Relaxed crystal structures

GdCo12B6 (R-3m), relaxed in r2SCAN:
{"group": "R-3m", "cell": {"a": 9.352, "c": 7.368}, "sites": [["Gd", "3a", 0, 0, 0], ["Co", "18g", 0.3673, 0, 0.5], ["Co", "18h", 0.091, 0.909, 0.3679], ["B", "18h", 0.1489, 0.8511, 0.6206]]}

CeCo12B6 (R-3m), relaxed in r2SCAN:
{"group": "R-3m", "cell": {"a": 9.389, "c": 7.341}, "sites": [["Ce", "3a", 0, 0, 0], ["Co", "18g", 0.366, 0, 0.5], ["Co", "18h", 0.0908, 0.9092, 0.3667], ["B", "18h", 0.1478, 0.8522, 0.6226]]}

CeCo6Ni6B6 (R-3m), relaxed in r2SCAN:
{"group": "R-3m", "cell": {"a": 9.467, "c": 7.342}, "sites": [["Ce", "3a", 0, 0, 0], ["Ni", "18g", 0.369, 0, 0.5], ["Co", "18h", 0.0901, 0.9099, 0.3675], ["B", "18h", 0.1435, 0.8565, 0.6226]]}

LaCo6Ni6B6 (R-3m), relaxed in r2SCAN:
{"group": "R-3m", "cell": {"a": 9.432, "c": 7.375}, "sites": [["La", "3a", 0, 0, 0], ["Co", "18g", 0.3648, 0, 0.5], ["Ni", "18h", 0.0899, 0.9101, 0.368], ["B", "18h", 0.146, 0.854, 0.6288]]}

LaFe6Co6B6 (R-3m), relaxed in r2SCAN:
{"group": "R-3m", "cell": {"a": 9.595, "c": 7.437}, "sites": [["La", "3a", 0, 0, 0], ["Co", "18g", 0.3663, 0, 0.5], ["Fe", "18h", 0.0898, 0.9102, 0.3695], ["B", "18h", 0.1536, 0.8464, 0.6242]]}

BaCo6Ni6B6 (R-3m), relaxed in r2SCAN:
{"group": "R-3m", "cell": {"a": 9.513, "c": 7.426}, "sites": [["Ba", "3a", 0, 0, 0], ["Co", "18g", 0.3639, 0, 0.5], ["Ni", "18h", 0.0913, 0.9087, 0.3716], ["B", "18h", 0.1439, 0.8561, 0.6314]]}

EuCo6Ni6B6 (R-3m), relaxed in r2SCAN:
{"group": "R-3m", "cell": {"a": 9.392, "c": 7.372}, "sites": [["Eu", "3a", 0, 0, 0], ["Co", "18g", 0.3654, 0, 0.5], ["Ni", "18h", 0.0898, 0.9102, 0.3675], ["B", "18h", 0.1471, 0.8529, 0.6268]]}

PuCo6Ni6B6 (R-3m), relaxed in r2SCAN:
{"group": "R-3m", "cell": {"a": 9.387, "c": 7.323}, "sites": [["Pu", "3a", 0, 0, 0], ["Co", "18g", 0.366, 0, 0.5], ["Ni", "18h", 0.0891, 0.9109, 0.365], ["B", "18h", 0.1475, 0.8525, 0.6254]]}
